Relaxed structures from a DFT study of gaseous NbF4; name: niobium tetrafluoride

They can include metastable forms and fragments. An ion may have rearranged or come apart. Learned potentials proposed many of the starting structures.

The cation of NbF4 (4 F and 1 Nb atoms, charge +1, singlet), relaxed in ωB97X-D3(BJ):
5
pbc="F F F"
Nb 0 0.001 0
F -0.285 1.517 -0.901
F -0.887 0.052 1.549
F 1.748 -0.187 0.321
F -0.576 -1.384 -0.969

The anion of NbF4 (4 F and 1 Nb atoms, charge -1, singlet), relaxed in ωB97X-D3(BJ):
5
pbc="F F F"
Nb -0.001 0.001 0.001
F 0.349 1.032 -1.581
F -0.525 -0.794 1.668
F 1.597 0.689 0.813
F -1.419 -0.927 -0.901
